Relaxed structures from a DFT study of interstitial H near the interface of GeO2 on Ge(001)

They can include metastable forms and reference structures, such as a clean host or a free molecule. Learned potentials proposed many of the starting structures, and made any amorphous part.

A periodic cell (Ge248H13O126, charge +1), relaxed in HSE06:
387
Lattice="11.3532 11.3532 0 -11.3532 11.3532 0 0.4811 -0.3806 28.5721" pbc="T T T"
H -7.028 9.298 0.068
H 4.329 9.302 0.066
O -6.346 16.193 0.136
O 5.005 16.191 0.137
O -5.55 11.898 0.58
O 5.809 11.896 0.58
O -2.775 8.238 0.809
O -8.196 14.183 0.847
O 3.155 14.182 0.847
O -2.774 19.593 0.809
H -0.195 5.442 1.034
H -0.195 16.793 1.034
Ge 2.025 7.423 1.298
Ge -1.588 9.473 1.323
Ge -4.152 12.713 1.322
Ge 7.203 12.712 1.325
Ge 2.021 18.777 1.302
Ge -1.587 20.827 1.329
Ge -1.169 4.373 1.533
Ge -7.497 9.167 1.501
Ge 3.859 9.168 1.498
Ge -9.386 13.007 1.452
Ge 1.968 13.004 1.452
Ge -7.08 15.384 1.525
Ge 4.272 15.383 1.525
Ge -1.17 15.724 1.533
Ge -3.901 7.115 1.657
Ge -3.9 18.47 1.657
Ge 0.191 8.386 2.668
Ge -8.307 11.176 2.718
Ge -2.749 11.193 2.657
Ge 3.047 11.174 2.719
Ge 8.605 11.193 2.662
Ge 0.19 19.739 2.674
Ge 0.168 2.751 2.756
Ge 2.934 5.635 2.762
Ge -5.451 14.132 2.837
Ge 0.168 14.102 2.755
Ge 5.902 14.132 2.837
Ge 2.934 16.988 2.763
Ge -5.619 8.358 2.862
Ge 5.734 8.359 2.862
Ge -2.619 5.592 3.028
Ge -2.62 16.944 3.029
Ge -1.285 12.613 4.09
Ge 10.069 12.616 4.091
Ge 1.538 4.194 4.195
Ge -9.84 9.877 4.154
Ge -4.17 9.865 4.172
Ge 1.514 9.876 4.152
Ge 7.182 9.865 4.174
Ge -6.869 12.603 4.166
Ge 4.485 12.602 4.166
Ge 1.538 15.546 4.195
Ge -4.102 4.161 4.314
Ge 4.394 6.91 4.278
Ge -1.144 7.037 4.272
Ge -4.102 15.514 4.315
Ge 4.395 18.263 4.279
Ge -1.146 18.389 4.274
Ge -8.341 14.078 5.535
Ge 3.013 14.077 5.535
Ge -2.647 2.688 5.603
Ge -8.398 8.422 5.584
Ge 2.955 8.421 5.584
Ge -2.684 8.455 5.57
Ge 0.105 11.253 5.596
Ge -2.647 14.04 5.603
Ge -2.685 19.809 5.571
Ge 0.105 22.608 5.596
Ge 0.194 5.58 5.693
Ge -5.504 11.251 5.668
Ge 5.849 11.252 5.669
Ge -5.545 16.897 5.711
Ge 0.195 16.931 5.693
Ge 5.81 16.897 5.711
Ge -1.258 4.136 7.034
Ge -4.086 7.022 7.01
Ge -6.958 9.819 7.019
Ge -1.297 9.846 7.042
Ge 4.394 9.819 7.02
Ge 10.056 9.847 7.041
Ge -9.791 12.687 6.966
Ge 1.562 12.684 6.965
Ge -1.256 15.486 7.033
Ge -4.089 18.376 7.009
Ge 1.601 7.005 7.075
Ge -4.071 12.662 7.058
Ge 7.282 12.664 7.058
Ge -6.966 15.456 7.062
Ge 4.389 15.455 7.06
Ge 1.602 18.357 7.074
Ge 0.174 2.729 8.444
Ge -2.688 5.582 8.418
Ge -5.517 8.412 8.441
Ge 0.133 8.411 8.449
Ge 5.836 8.415 8.443
Ge -8.384 11.263 8.396
Ge 2.969 11.262 8.398
Ge 0.176 14.079 8.444
Ge -2.69 16.934 8.411
Ge 0.133 19.765 8.445
Ge 3.001 5.562 8.485
Ge -2.683 11.25 8.498
Ge 8.672 11.255 8.498
Ge -5.515 14.066 8.461
Ge 5.839 14.068 8.461
Ge 3.004 16.914 8.482
Ge -4.104 4.18 9.838
Ge -9.777 9.836 9.824
Ge 1.575 9.837 9.828
Ge -6.97 12.656 9.842
Ge 4.383 12.657 9.841
Ge -4.103 15.532 9.834
Ge -1.236 1.322 9.884
Ge 1.568 4.142 9.892
Ge -6.911 6.985 9.875
Ge -1.284 6.982 9.866
Ge 4.439 6.989 9.877
Ge -4.123 9.826 9.891
Ge 7.23 9.833 9.891
Ge -1.235 12.671 9.882
Ge 1.573 15.492 9.889
Ge -1.287 18.334 9.856
Ge -2.664 2.792 11.245
Ge -8.347 8.435 11.249
Ge -2.665 14.142 11.241
Ge 0.189 -0.126 11.274
Ge 3.003 2.718 11.304
Ge 0.137 5.569 11.289
Ge 5.837 5.552 11.293
Ge -2.702 8.394 11.302
Ge 3.007 8.44 11.256
Ge 8.657 8.4 11.293
Ge -5.591 11.236 11.274
Ge 0.185 11.225 11.279
Ge 5.769 11.249 11.278
Ge 3.009 14.072 11.306
Ge 0.137 16.923 11.273
Ge 5.836 16.905 11.299
Ge 1.588 7.012 12.642
Ge -4.16 12.737 12.559
Ge 7.193 12.751 12.573
Ge 1.585 18.357 12.628
Ge 1.617 1.253 12.716
Ge -1.265 4.166 12.74
Ge 4.412 4.154 12.729
Ge -4.129 6.971 12.725
Ge 7.226 6.978 12.71
Ge -1.233 9.807 12.681
Ge 10.128 9.806 12.677
Ge 1.616 12.609 12.713
Ge -1.256 15.514 12.726
Ge 4.411 15.507 12.736
Ge -6.986 9.832 12.755
Ge 4.365 9.849 12.755
Ge -2.741 11.318 13.886
Ge 8.628 11.324 13.877
Ge 0.205 2.688 14.075
Ge 2.963 5.603 14.102
Ge -5.59 8.368 14.14
Ge 0.214 8.381 14.121
Ge 5.784 8.395 14.129
Ge -5.532 14.047 14.119
Ge 0.21 14.046 14.078
Ge 5.845 14.08 14.139
Ge -2.676 16.967 14.131
Ge 2.951 16.958 14.094
Ge 0.231 19.737 14.111
Ge -2.692 5.602 14.161
Ge -8.379 11.225 14.267
Ge 2.982 11.245 14.273
Ge -4.064 9.864 15.304
Ge 7.309 9.879 15.307
Ge -1.302 12.615 15.361
Ge 10.052 12.611 15.367
Ge 1.594 4.128 15.493
Ge -4.093 15.499 15.491
Ge 1.601 15.478 15.499
Ge -1.184 18.33 15.536
Ge -4.109 4.169 15.565
Ge -1.196 6.973 15.555
Ge 4.233 7.112 15.615
Ge -6.853 12.599 15.64
Ge 4.501 12.639 15.638
Ge 4.259 18.382 15.617
Ge 1.512 9.799 15.701
Ge 1.539 21.121 15.717
Ge 9.154 8.945 16.565
Ge -2.21 8.954 16.564
Ge 5.579 5.427 16.733
Ge -0.495 10.788 16.728
Ge 10.883 10.781 16.72
Ge -2.423 2.885 16.783
Ge -2.426 14.248 16.769
Ge 3.294 3.009 16.891
Ge -0.029 5.278 16.893
Ge -5.343 11.125 16.9
Ge 6.022 11.163 16.878
Ge 3.318 14.4 16.921
Ge -0.034 16.631 16.884
Ge 5.629 16.82 16.88
O -1.277 4.104 17.302
Ge 2.885 8.441 17.285
O -1.336 15.508 17.304
Ge 2.933 19.746 17.28
O 4.495 4.229 17.429
O 4.485 15.608 17.501
H -4.457 11.977 17.806
H 6.902 11.987 17.818
H 0.57 5.641 18.233
O -4.976 6.424 18.177
O 8.392 8.681 18.164
O -2.942 8.816 18.178
H 0.549 16.997 18.229
Ge 4.668 9.758 18.332
O 10.871 11.527 18.34
O 8.461 13.507 18.329
O -2.962 13.561 18.32
O 2.544 2.469 18.396
O 6.467 6.137 18.355
Ge -6.665 9.716 18.387
O -0.541 11.514 18.358
O 2.542 13.814 18.398
O 2.084 7.443 18.576
O 2.079 18.774 18.572
H -4.543 16.628 18.77
O -0.678 7.498 19.349
O -7.393 11.07 19.266
O 3.997 11.078 19.279
O -0.671 18.83 19.394
O 5.473 8.649 19.496
O -5.842 8.73 19.614
O 6.812 15.287 19.586
Ge -4.991 7.215 19.737
Ge -2.157 8.4 19.672
O 1.101 9.725 19.675
O -4.482 15.409 19.671
Ge -2.137 19.751 19.667
O 1.104 21.063 19.684
Ge 0.951 7.994 19.808
Ge -3.027 14.374 19.844
Ge 8.292 14.367 19.828
Ge 0.973 19.333 19.817
Ge 6.368 7.249 19.871
Ge -0.267 10.788 19.91
Ge 11.107 10.798 19.894
Ge 2.651 2.95 20.064
Ge 2.662 14.301 20.066
O -1.638 3.95 20.16
O 3.941 4.122 20.224
O -1.616 15.307 20.169
O 3.918 15.48 20.263
O -3.396 7.468 20.442
O 9.7 9.887 20.437
O 1.2 3.776 20.51
O 7.973 7.496 20.501
O -1.634 9.852 20.499
O 1.196 15.116 20.501
Ge 5.557 15.763 20.721
Ge -5.826 15.759 20.809
O -5.706 6.136 20.923
Ge -7.349 11.565 20.92
Ge 4.018 11.58 20.935
O 0.214 0.698 20.971
O 5.639 6.138 21.006
O 0.184 12.055 20.979
O -8.414 12.929 21.082
O 2.913 12.907 21.074
O -3.3 13.272 21.149
O 8.069 13.269 21.16
Ge -0.342 3.876 21.316
O -5.718 12.053 21.312
O 5.639 12.063 21.346
Ge -0.317 15.23 21.335
O 1.241 7.576 21.472
O 1.261 18.923 21.484
O -7.812 10.224 21.912
O 3.563 10.214 21.9
O -0.427 5.402 22.1
Ge -4.746 13.229 22.128
Ge 6.612 13.278 22.122
O -0.419 16.759 22.108
O -5.433 14.844 22.218
O 5.922 14.883 22.182
O -0.615 2.712 22.573
O -5.656 8.39 22.59
O 5.71 8.393 22.58
O -0.623 14.069 22.584
Ge -0.043 1.073 22.655
Ge -0.06 12.424 22.665
Ge 0.439 6.722 22.785
Ge 0.45 18.078 22.796
Ge -6.902 9.483 23.195
Ge 4.464 9.492 23.198
O -1.228 11.318 23.268
O 10.163 11.297 23.258
O -0.895 7.534 23.614
O 3.429 14.23 23.648
O -0.894 18.892 23.61
O 1.371 1.003 23.668
O 3.438 2.914 23.671
O -3.634 6.409 23.711
O 1.348 12.343 23.685
O -4.326 12.852 23.749
O -3.63 17.765 23.702
Ge -5.22 7.16 23.781
Ge 6.139 7.165 23.785
O 7.007 12.897 23.755
O 1.738 6.267 23.862
O 1.732 17.619 23.886
O 4.695 6.142 23.973
O 4.69 17.492 23.983
H 3.978 3.565 24.128
O -8.09 8.62 24.13
O 3.277 8.619 24.124
O -6.273 10.819 24.124
O 5.085 10.82 24.136
H 3.954 14.924 24.057
Ge 2.136 2.254 24.615
Ge -2.104 6.71 24.609
Ge 3.206 6.931 24.558
O -3.386 10.354 24.625
O 7.966 10.384 24.597
Ge 2.133 13.597 24.615
Ge -2.098 18.063 24.607
Ge 3.208 18.286 24.569
Ge -4.752 11.433 24.664
Ge 6.603 11.467 24.655
O 0.982 3.52 24.906
Ge -1.786 11.055 24.908
Ge 9.571 11.067 24.892
O 0.993 14.876 24.91
O -1.294 5.245 25.114
O -1.29 16.596 25.105
O -5.294 8.226 25.175
O 6.065 8.231 25.172
O -0.862 9.764 25.596
O 10.458 9.769 25.617
H -1.806 12.318 25.744
H 9.561 12.344 25.707
Ge -0.114 4.3 25.994
O -2.614 7.611 26.029
O -8.524 12.886 26.04
O 2.825 12.876 26.039
Ge -0.11 15.655 25.992
O -2.615 18.958 26.026
O 3.089 6.681 26.28
O -4.916 12.003 26.301
O 6.449 12.014 26.302
O 3.091 18.044 26.293
Ge -4.248 7.999 26.536
Ge 7.108 8.002 26.537
O -9.669 10.239 26.459
O 1.706 10.213 26.476
O -0.981 3.011 26.805
O -0.981 14.367 26.803
O 0.502 7.738 26.937
Ge 0.203 9.446 26.91
O 0.502 19.104 26.934
Ge 0.195 20.811 26.912
Ge -8.682 11.516 27.086
Ge 2.677 11.507 27.088
O 0.858 5.105 27.21
O 0.851 16.468 27.21
O -4.95 6.597 27.283
O 6.402 6.601 27.282
Ge 1.753 6.61 27.437
O -7.147 10.765 27.45
O 4.217 10.767 27.448
Ge 1.748 17.973 27.44
O -4.449 9.439 27.5
O 6.914 9.445 27.494
Ge -5.412 10.917 27.563
Ge 5.951 10.925 27.558
O -3.247 4.335 27.677
O -3.245 15.695 27.673
Ge -2 3.224 28.223
Ge -2.001 14.58 28.221
Ge -4.408 5.407 28.444
O -0.507 9.906 28.441
Ge -4.407 16.764 28.443
O -9.55 12.002 28.516
O 1.806 11.995 28.517
O -0.498 21.263 28.452
O -2.743 13.014 28.552
O 8.616 13.01 28.556

A periodic cell (Ge248H13O126, net moment 1 μB), relaxed in HSE06:
387
Lattice="11.3532 11.3532 0 -11.3532 11.3532 0 0.4811 -0.3806 28.5721" pbc="T T T"
H -7.046 9.329 0.072
H 4.32 9.307 0.056
O -6.343 16.187 0.137
O 4.987 16.198 0.133
O 5.907 11.731 0.515
O -5.559 11.92 0.562
O -2.784 8.236 0.805
O 3.143 14.175 0.84
O -2.768 19.62 0.796
O -8.2 14.181 0.855
H -0.2 5.429 1.014
H -0.195 16.795 1.03
Ge 2.026 7.426 1.289
Ge -1.597 9.473 1.316
Ge -4.157 12.718 1.312
Ge 7.209 12.668 1.281
Ge 2.025 18.776 1.301
Ge -1.576 20.839 1.333
Ge -1.175 4.365 1.525
Ge -7.502 9.172 1.506
Ge 3.851 9.178 1.49
Ge -9.382 13.002 1.47
Ge 1.95 13.006 1.455
Ge -7.079 15.383 1.526
Ge 4.26 15.377 1.518
Ge -1.179 15.732 1.526
Ge -3.919 18.491 1.591
Ge -3.908 7.113 1.654
Ge 0.183 8.379 2.659
Ge -8.309 11.172 2.738
Ge -2.761 11.191 2.653
Ge 3.029 11.172 2.718
Ge 8.611 11.195 2.668
Ge 0.19 19.735 2.674
Ge 0.164 2.75 2.759
Ge 2.931 5.636 2.757
Ge 5.729 8.361 2.844
Ge -5.455 14.128 2.839
Ge 0.152 14.107 2.756
Ge 5.893 14.095 2.796
Ge 2.928 16.983 2.764
Ge -5.624 8.355 2.864
Ge -2.626 5.583 3.02
Ge -2.652 16.96 2.992
Ge 1.502 9.866 4.149
Ge -1.297 12.611 4.089
Ge 10.068 12.616 4.099
Ge 1.534 4.196 4.196
Ge -9.845 9.869 4.163
Ge -4.176 9.861 4.176
Ge 7.177 9.862 4.167
Ge -6.87 12.601 4.178
Ge 4.474 12.593 4.159
Ge 1.527 15.543 4.197
Ge -4.113 4.133 4.284
Ge 4.393 6.913 4.27
Ge -1.152 7.03 4.267
Ge -4.107 15.52 4.307
Ge 4.389 18.256 4.279
Ge -1.168 18.385 4.258
Ge -8.348 14.077 5.541
Ge 3.003 14.068 5.532
Ge -2.659 2.683 5.602
Ge -2.689 8.446 5.573
Ge 2.949 8.418 5.582
Ge 0.095 11.246 5.593
Ge -2.657 14.041 5.601
Ge -2.695 19.805 5.57
Ge 2.95 19.766 5.59
Ge 0.099 22.602 5.603
Ge 0.186 5.577 5.695
Ge -5.508 11.246 5.678
Ge 5.838 11.244 5.665
Ge -5.553 16.897 5.708
Ge 0.173 16.929 5.686
Ge 5.806 16.872 5.693
Ge -1.269 4.13 7.034
Ge -4.095 6.998 7
Ge -6.966 9.81 7.028
Ge -1.301 9.839 7.046
Ge 4.384 9.814 7.023
Ge 10.044 9.842 7.044
Ge -9.799 12.681 6.972
Ge 1.554 12.674 6.967
Ge -1.267 15.481 7.038
Ge -4.099 18.373 7.013
Ge 1.595 7.002 7.079
Ge -4.076 12.662 7.064
Ge 7.27 12.657 7.057
Ge 4.382 15.444 7.057
Ge -6.972 15.457 7.066
Ge 1.586 18.349 7.074
Ge 0.159 2.722 8.447
Ge -2.699 5.571 8.424
Ge -5.523 8.389 8.437
Ge 5.823 8.408 8.45
Ge -8.395 11.255 8.404
Ge 2.959 11.254 8.407
Ge 0.166 14.069 8.447
Ge -2.703 16.928 8.418
Ge 0.12 19.758 8.448
Ge 2.993 5.558 8.492
Ge 0.13 8.407 8.46
Ge -2.687 11.245 8.503
Ge 8.656 11.247 8.501
Ge -5.523 14.065 8.469
Ge 5.827 14.056 8.468
Ge 2.993 16.901 8.478
Ge -4.116 4.166 9.849
Ge -9.794 9.829 9.832
Ge 1.574 9.829 9.848
Ge -6.979 12.649 9.847
Ge -4.115 15.53 9.85
Ge -1.253 1.315 9.888
Ge 1.556 4.134 9.893
Ge -6.925 6.972 9.877
Ge -1.293 6.973 9.869
Ge 4.431 6.982 9.89
Ge -4.124 9.802 9.883
Ge 7.215 9.828 9.899
Ge 4.373 12.646 9.856
Ge -1.243 12.665 9.895
Ge 1.567 15.479 9.889
Ge -1.3 18.328 9.863
Ge 2.99 2.713 11.309
Ge -2.681 2.775 11.264
Ge 5.822 5.546 11.316
Ge 0.129 5.562 11.293
Ge -8.364 8.422 11.253
Ge -2.699 8.386 11.314
Ge 3.005 8.428 11.283
Ge 8.636 8.388 11.3
Ge -5.594 11.209 11.257
Ge 0.182 11.222 11.296
Ge 5.752 11.232 11.299
Ge 11.518 11.219 11.282
Ge -2.678 14.135 11.256
Ge 2.997 14.064 11.321
Ge 0.128 16.908 11.27
Ge 5.823 16.896 11.308
Ge -4.174 12.704 12.55
Ge 7.171 12.735 12.599
Ge 1.562 18.347 12.632
Ge 1.599 1.245 12.715
Ge 4.39 4.143 12.747
Ge -1.273 4.157 12.743
Ge -4.136 6.964 12.731
Ge 1.584 6.989 12.658
Ge 7.211 6.978 12.734
Ge -6.994 9.821 12.747
Ge -1.224 9.795 12.704
Ge 10.096 9.801 12.686
Ge 1.609 12.604 12.74
Ge -1.261 15.513 12.736
Ge 4.37 9.826 12.797
Ge 4.396 15.505 12.752
Ge -2.736 11.313 13.891
Ge 8.585 11.292 13.916
Ge 0.192 2.678 14.083
Ge 2.958 5.6 14.138
Ge -5.597 8.369 14.144
Ge 0.243 8.377 14.149
Ge -5.559 14.002 14.101
Ge 0.197 14.045 14.099
Ge -2.694 16.952 14.14
Ge 2.936 16.966 14.107
Ge 0.191 19.72 14.11
Ge -2.692 5.597 14.166
Ge 5.769 8.359 14.196
Ge 5.822 14.075 14.164
Ge -8.396 11.205 14.254
Ge 2.973 11.229 14.3
Ge -4.063 9.86 15.307
Ge 7.277 9.866 15.391
Ge -1.304 12.6 15.384
Ge 10.021 12.606 15.362
Ge -4.133 15.46 15.437
Ge 1.586 4.105 15.511
Ge 1.581 15.496 15.518
Ge -4.122 4.177 15.569
Ge -1.193 6.972 15.558
Ge -6.894 12.577 15.643
Ge -1.225 18.344 15.561
Ge 4.235 18.407 15.63
Ge 4.314 6.983 15.689
Ge 4.479 12.631 15.67
Ge 1.51 21.105 15.688
Ge 1.577 9.75 15.766
Ge -2.197 8.961 16.56
Ge 9.136 8.948 16.669
Ge -0.453 10.771 16.724
Ge 10.901 10.809 16.723
Ge -2.478 14.242 16.738
Ge -2.444 2.883 16.788
Ge 3.278 2.99 16.932
Ge -0.039 5.269 16.894
Ge 5.709 5.356 16.908
Ge -5.361 11.12 16.888
Ge 3.299 14.415 16.929
Ge -0.073 16.641 16.897
Ge 5.621 16.847 16.877
Ge 5.983 11.169 16.954
O -1.375 15.506 17.242
O -1.326 4.132 17.289
Ge 2.886 19.766 17.301
O 4.544 4.119 17.408
Ge 3.002 8.379 17.353
O 4.504 15.602 17.471
H -4.489 11.986 17.797
H 6.896 12.043 17.815
H 0.552 5.625 18.24
O -5.011 6.455 18.19
O -2.934 8.836 18.176
O -0.209 0.32 18.268
O 8.366 8.59 18.263
O 8.472 13.51 18.348
O -3.015 13.619 18.314
H 0.447 16.999 18.272
Ge -6.698 9.753 18.401
O -0.519 11.506 18.354
O 2.499 13.905 18.423
O 2.571 2.615 18.511
H 6.902 7.273 18.503
Ge 4.64 9.856 18.529
O 2.105 7.4 18.606
O 1.989 18.773 18.553
O 6.168 6.92 19.029
O -0.683 7.494 19.346
O -7.364 11.145 19.276
O 3.82 11.252 19.26
O -5.864 8.768 19.623
O 6.961 15.404 19.637
O -0.748 18.939 19.584
Ge -4.993 7.266 19.74
Ge -2.146 8.425 19.668
O 1.12 9.698 19.671
O -4.377 15.578 19.718
O 1.171 21.075 19.674
Ge -2.967 3.037 19.846
Ge 0.952 7.97 19.803
Ge 9.188 8.604 19.812
Ge 11.277 10.928 19.826
Ge -2.996 14.482 19.818
Ge 0.946 19.36 19.846
Ge -0.229 10.786 19.904
O 5.411 9.255 20.016
Ge 2.847 3.166 20.139
O -1.453 3.845 20.115
Ge 2.71 14.396 20.079
O -1.486 15.288 20.081
O 4.032 15.512 20.186
O 4.094 4.408 20.277
O 9.753 10.188 20.271
O -3.396 7.514 20.442
O -1.603 9.864 20.502
Ge 6.254 7.812 20.589
O 1.302 15.274 20.58
O 1.385 3.922 20.701
Ge 5.639 15.823 20.722
O -5.679 6.193 20.95
O 7.969 8.084 20.928
Ge -7.237 11.663 20.923
Ge 3.99 11.675 20.935
Ge -5.637 15.914 20.881
O 0.472 0.748 20.958
O 0.267 12.035 20.974
O 2.939 13.041 21.142
O -8.132 13.136 21.126
O -3.209 13.366 21.137
O 8.102 13.312 21.184
O -5.572 12.001 21.33
O 5.635 12.127 21.312
Ge -0.266 15.262 21.319
Ge -0.23 3.872 21.353
O 5.947 6.206 21.542
O 1.219 7.549 21.474
O 1.294 18.928 21.497
O -7.787 10.345 21.913
O 3.529 10.346 21.96
O -0.479 5.382 22.146
Ge -4.652 13.257 22.106
Ge 6.619 13.321 22.104
O -0.443 16.769 22.129
O -5.403 14.83 22.218
O 5.951 14.931 22.185
O 5.677 8.362 22.409
Ge 0.129 1.066 22.64
O -0.535 2.671 22.57
O -5.662 8.452 22.588
Ge -0.012 12.433 22.647
O -0.554 14.08 22.554
Ge 0.391 6.726 22.787
Ge 0.437 18.095 22.789
Ge 4.476 9.509 23.147
Ge -6.903 9.556 23.186
O 10.386 11.216 23.212
O -1.191 11.333 23.249
Ge 6.09 6.869 23.476
O -0.945 7.557 23.591
O -3.616 17.577 23.608
O -0.925 18.897 23.584
O 1.527 1.051 23.673
O -3.665 6.432 23.708
O 1.38 12.355 23.694
O -4.242 12.863 23.733
O 6.987 12.932 23.742
O 3.484 14.246 23.697
O 3.517 3.02 23.771
Ge -5.242 7.204 23.765
O 4.564 6.018 23.864
O 1.66 6.304 23.91
O 1.708 17.666 23.909
O 3.301 8.585 24.016
O 4.663 17.542 23.96
H 3.928 3.808 24.139
O -8.103 8.678 24.098
O 5.185 10.726 24.148
H 3.965 14.97 24.108
O -6.258 10.859 24.151
Ge 3.184 6.919 24.523
O 8.051 10.419 24.459
Ge -2.132 18.001 24.52
Ge -2.133 6.729 24.603
O -3.366 10.365 24.614
Ge -4.718 11.465 24.648
Ge 6.678 11.47 24.614
Ge 2.153 13.618 24.617
Ge 3.192 18.347 24.554
Ge 2.198 2.331 24.654
Ge 9.663 11.059 24.804
O 0.969 3.54 24.891
O 6.029 8.012 24.858
Ge -1.765 11.067 24.882
O 1.018 14.9 24.903
O -1.31 5.273 25.121
O -1.275 16.584 25.081
O -5.314 8.247 25.177
O -0.849 9.771 25.578
H 9.646 12.372 25.564
O 10.421 9.758 25.656
H -1.778 12.329 25.721
O -2.698 18.909 25.907
Ge -0.118 4.327 25.983
O -2.632 7.627 26.027
Ge -0.096 15.668 25.98
O 2.81 12.899 26.06
O -8.53 12.963 26.111
O 3.097 6.734 26.256
Ge 6.98 7.883 26.298
O -4.88 12.022 26.294
O 6.507 11.983 26.269
O 3.093 18.108 26.283
O -9.697 10.306 26.427
Ge -4.267 8.011 26.534
O 1.709 10.213 26.481
O -0.982 3.036 26.796
O -0.958 14.379 26.802
O 0.495 7.747 26.945
Ge 0.197 9.454 26.905
Ge 0.197 20.844 26.926
O 0.513 19.141 26.974
O 6.322 6.508 27.136
Ge -8.681 11.544 27.089
Ge 2.66 11.523 27.094
O 0.878 5.119 27.19
O 6.748 9.325 27.243
O 0.862 16.494 27.195
O -4.962 6.603 27.28
Ge 1.764 6.629 27.42
O -7.144 10.776 27.412
O 4.21 10.813 27.447
Ge 1.759 17.996 27.436
O -4.462 9.447 27.502
Ge -5.41 10.937 27.541
Ge 5.949 10.868 27.478
O -3.264 4.331 27.677
O -3.246 15.69 27.651
Ge -2.009 3.224 28.212
Ge -1.997 14.587 28.208
Ge -4.422 5.411 28.44
O -0.526 9.911 28.431
Ge -4.43 16.774 28.368
O -9.538 11.97 28.544
O 1.783 11.99 28.524
O 8.614 13.003 28.527
O -0.483 21.299 28.472
O -2.733 13.02 28.552
